Trigonal Ba3SiSe from first principles

This crystal was derived from Sr3GeSe (P3m1; itself a randomly generated crystal) by replacing Ge by Si, then replacing Sr by Ba.

Structure relaxed by PBE in our DFT code. Also run on that structure: the hybrid HSEsol (our DFT code). Relaxed separately: the machine-learned potential PET-OMat-S and r2SCAN (our DFT code).

Computing times, on virtual CPUs of a shared Intel Xeon (Granite Rapids) server
Method | k-points | One run
PBE (our DFT code) | 8×8×4 | 25 s on 1 CPU
r2SCAN (our DFT code) | 8×8×4 | 72 s on 1 CPU
HSEsol (our DFT code) | 5×5×3 | 2.6 min on 2 CPUs
PET-OMat-S | n/a | under 1 s on 1 CPU
One run is the wall time to compute the 5-atom cell from scratch, at fixed geometry with those k-points, plus any analysis of its bands, orbitals and charges, which differs between methods.

A machine-learned potential finds that this structure, once disturbed, distorts and gains at least 69 meV per atom. The HSEsol k-mesh misses a band edge, which was reached by a step of 0.13 eV along the PBE bands.

The crystal is trigonal (P3m1). Its primitive cell in POSCAR format:
Ba3SiSe
1.0
5.1672 0 0
-2.5836 4.475 0
0 0 8.624
Si Se Ba
1 1 3
Direct
0 0 0.4115
0.3333 0.6667 0.9088
0.6667 0.3333 0.1843
0.3333 0.6667 0.5096
0.6667 0.3333 0.7381

Property | PBE | HSEsol | PET-OMat-S | r2SCAN
Band gap (eV) | 0.42 | 0.81 | n/a | 0.63
Formation energy (eV/atom) | −0.787 | n/a | −0.757 | −0.966
Volume per atom (Å³) | 39.88 | n/a | 41.43 | 39.24
Harmonic-mean hole mass (m_e) | 0.69 | n/a | n/a | 0.74
Highest TO phonon at Γ (cm⁻¹) | 215 | n/a | 211 | n/a

In PBE the gap is direct; the valence edge is mainly Si p and Ba d; the conduction edge is mainly Ba d. In GPAW, PBE gives a volume per atom of 40.71 Å³ and a harmonic-mean hole mass of 0.75 m_e.

At 0 K, PBE finds it unstable against strain.